Relaxed point defects in Sr2Ga2O5 (Pbca)

Each is one defect in a periodic cell, named by the atoms that it adds and removes. Nearby atoms may have rearranged, and its site needn't be the most stable one. Unless it was free, the lattice is the bulk crystal's, which may come from another functional.

One interstitial Br atom (BrGa16O40Sr16, charge -1), loosely relaxed in r2SCAN:
73
Lattice="-9.6462 0 0 0 0 -9.9826 0 -10.7084 0" pbc="T T T"
Sr -4.834 -2.963 -9.966
O -2.269 -7.265 -9.918
O -2.523 -1.959 -9.776
Ga -2.122 -5.438 -9.656
Ga -2.584 -0.137 -9.72
O -0.999 -10.18 -8.911
O -0.519 -4.791 -8.89
O -4.004 -10.037 -8.779
O -7.629 -6.273 -8.814
O -3.675 -4.806 -8.743
O -6.835 -0.486 -8.616
Ga -9.121 -5.847 -7.758
Ga -5.177 -0.315 -7.711
Sr -7.153 -8.441 -7.579
O -9.538 -7.667 -7.554
O -4.728 -7.445 -7.557
Sr -7.346 -2.772 -7.623
O -0.037 -2.092 -7.551
Sr -2.401 -8.565 -7.539
O -4.758 -2.069 -7.456
Sr -2.422 -2.847 -7.434
Ga -4.563 -5.635 -7.269
Ga -0.366 -0.308 -7.322
O -6.073 -4.633 -6.943
Br -1.834 -5.839 -6.547
O -2.058 -0.436 -6.478
O -8.774 -10.082 -6.311
O -5.797 -10.102 -6.187
O -8.632 -4.922 -6.202
Ga -6.958 -5.443 -5.49
O -4.33 -5.508 -5.391
Ga -7.338 -0.123 -5.346
O -7.113 -7.266 -5.166
O -7.302 -1.955 -5.204
Sr -9.613 -7.771 -5.053
Sr -4.921 -2.84 -5.052
Sr -4.743 -8.034 -4.981
Sr -0.001 -3.005 -5.003
O -2.329 -8.782 -4.873
Ga -2.256 -10.624 -4.713
O -2.472 -3.397 -4.679
Ga -2.771 -5.206 -4.307
O -6.658 -4.615 -3.852
O -3.817 -0.623 -3.908
O -0.805 -0.68 -3.774
O -1.107 -5.944 -3.672
O -7.526 -10.223 -3.619
O -3.783 -6.066 -2.966
Ga -9.202 -10.432 -2.773
Ga -5.238 -5.004 -2.671
O -4.856 -8.682 -2.551
Sr -7.214 -7.796 -2.584
O -9.495 -3.261 -2.594
Sr -7.183 -2.351 -2.578
O -9.609 -8.668 -2.527
Sr -2.417 -2.277 -2.468
Ga -4.447 -10.447 -2.362
Sr -2.324 -7.942 -2.439
O -4.761 -3.244 -2.429
Ga -0.42 -4.979 -2.258
O -2.757 -10.308 -1.488
O -8.806 -6.045 -1.441
O -5.615 -0.739 -1.318
O -5.96 -5.879 -1.204
O -1.892 -4.451 -1.216
O -8.592 -0.611 -1.215
Ga -7.024 -10.631 -0.387
O -7.089 -8.807 -0.257
Ga -7.501 -5.263 -0.347
Sr -4.792 -7.718 -0.07
O -7.345 -3.441 -0.135
Sr -0.093 -2.601 -0.09
Sr -9.507 -8.128 -0.029

One interstitial Br atom (BrGa16O40Sr16, charge +1), loosely relaxed in r2SCAN:
73
Lattice="-9.6462 0 0 0 0 -9.9826 0 -10.7084 0" pbc="T T T"
Sr -9.608 -2.442 -9.98
O -2.327 -7.331 -9.904
O -2.468 -2.023 -9.814
Ga -2.179 -5.498 -9.715
Ga -2.606 -0.205 -9.741
O -1.057 -10.253 -8.853
O -4.104 -10.161 -8.853
O -0.641 -4.674 -8.927
O -3.725 -4.84 -8.799
O -7.397 -5.941 -8.654
O -6.913 -0.639 -8.661
Ga -9.037 -5.571 -7.878
Ga -5.285 -0.398 -7.759
Sr -7.201 -8.328 -7.558
O -9.594 -7.347 -7.551
O -4.816 -7.475 -7.503
Sr -7.229 -2.917 -7.537
O -9.616 -2.142 -7.475
O -4.757 -2.122 -7.469
Sr -2.648 -8.897 -7.424
Ga -4.63 -5.666 -7.39
Sr -2.388 -2.995 -7.444
Ga -0.381 -0.384 -7.286
Br -1.687 -6.359 -6.767
O -8.812 -10.025 -6.391
O -5.767 -4.647 -6.388
O -2.064 -0.527 -6.412
O -5.831 -10.109 -6.253
O -8.603 -4.74 -6.263
O -3.236 -5.522 -6.061
Ga -7.389 -0.066 -5.378
Ga -7.113 -5.425 -5.346
O -7.282 -1.881 -5.153
O -7.184 -7.248 -5.149
Sr -9.597 -7.987 -4.952
Sr -4.851 -2.57 -4.998
Sr -4.838 -8.12 -4.932
Sr -9.612 -2.887 -4.938
O -2.394 -8.822 -4.841
Ga -2.258 -10.652 -4.655
O -2.417 -3.321 -4.687
Ga -2.628 -5.085 -4.281
O -3.822 -0.599 -3.851
O -1.028 -5.908 -3.763
O -7.661 -9.993 -3.734
O -6.838 -4.674 -3.686
O -0.787 -0.673 -3.75
O -4.011 -6.049 -3.525
Ga -9.235 -10.368 -2.761
Ga -5.267 -4.988 -2.692
O -4.88 -8.645 -2.501
O -0.072 -8.623 -2.476
Sr -2.414 -7.792 -2.459
Sr -7.258 -7.747 -2.509
O -9.558 -3.256 -2.472
O -4.744 -3.252 -2.473
Sr -7.203 -2.362 -2.543
Sr -2.367 -2.296 -2.406
Ga -4.433 -10.409 -2.317
Ga -0.387 -5.009 -2.222
O -2.745 -10.261 -1.464
O -2.08 -4.772 -1.427
O -8.809 -6.057 -1.302
O -5.65 -0.699 -1.344
O -5.87 -5.92 -1.209
O -8.588 -0.53 -1.241
Ga -7.033 -10.604 -0.366
Ga -7.401 -5.234 -0.385
O -7.287 -3.417 -0.168
O -7.154 -8.782 -0.143
Sr -0.023 -8.285 -0.024
Sr -4.799 -7.822 -0.032
Sr -4.821 -2.899 -0.022

One interstitial Br atom (BrGa16O40Sr16, atomic moments summing to 0.9 μB), loosely relaxed in r2SCAN:
73
Lattice="-9.6462 0 0 0 0 -9.9826 0 -10.7084 0" pbc="T T T"
Sr -4.773 -8.157 -9.944
O -2.394 -7.243 -9.803
O -2.5 -1.865 -9.837
Ga -2.335 -5.414 -9.649
Ga -2.548 -0.044 -9.553
O -5.621 -10.7 -9.356
O -0.937 -10.155 -8.801
O -3.866 -4.677 -8.798
O -0.886 -4.691 -8.653
O -7.616 -5.792 -8.524
Br -7.741 -0.605 -8.487
O -3.559 -9.981 -8.182
Ga -9.293 -5.646 -7.653
Sr -7.274 -8.241 -7.551
O -4.921 -7.402 -7.564
Ga -4.979 -0.245 -7.565
Sr -7.188 -3.282 -7.483
O -0.029 -2.179 -7.489
Sr -2.334 -8.105 -7.395
O -0.006 -7.417 -7.429
Sr -2.469 -3.031 -7.414
O -4.862 -2.06 -7.41
Ga -4.479 -5.65 -7.305
Ga -0.503 -0.372 -7.234
O -2.843 -5.861 -6.372
O -9.009 -10.072 -6.164
O -5.935 -10.1 -6.201
O -5.64 -4.697 -6.198
O -2.01 -0.827 -6.238
O -8.65 -4.781 -6.087
Ga -7.085 -5.48 -5.268
Ga -7.475 -0.063 -5.3
O -7.173 -7.299 -5.217
O -7.35 -1.891 -5.072
Sr -4.814 -8.167 -5.045
Sr -0.113 -2.738 -4.997
O -2.349 -8.787 -4.883
Sr -9.598 -7.933 -4.924
Sr -4.871 -2.476 -4.926
O -2.534 -3.435 -4.793
Ga -2.215 -10.606 -4.671
Ga -2.617 -5.258 -4.638
O -1.071 -5.958 -3.793
O -3.738 -0.567 -3.818
O -7.758 -9.841 -3.731
O -4.024 -6.047 -3.677
O -0.879 -0.664 -3.61
O -6.87 -4.92 -3.529
Ga -9.293 -10.313 -2.753
O -4.942 -8.602 -2.624
Sr -7.261 -7.59 -2.593
Ga -5.198 -5.071 -2.623
Sr -7.311 -2.563 -2.574
O -0.009 -3.296 -2.539
Ga -4.454 -10.347 -2.39
O -0.205 -8.596 -2.421
Sr -2.512 -7.69 -2.432
O -4.783 -3.309 -2.432
Sr -2.422 -2.436 -2.445
Ga -0.441 -5.051 -2.267
O -5.825 -0.729 -1.848
O -2.077 -4.777 -1.369
O -8.599 -0.6 -1.351
O -8.839 -5.993 -1.254
O -3.085 -9.943 -1.146
O -5.831 -5.999 -1.111
Ga -7.006 -10.474 -0.775
O -7.27 -8.701 -0.365
Ga -7.37 -5.271 -0.302
O -7.292 -3.431 -0.148
Sr -0.023 -8.167 -0.026
Sr -4.921 -2.571 -0.038
Sr -0.036 -2.514 -0.007
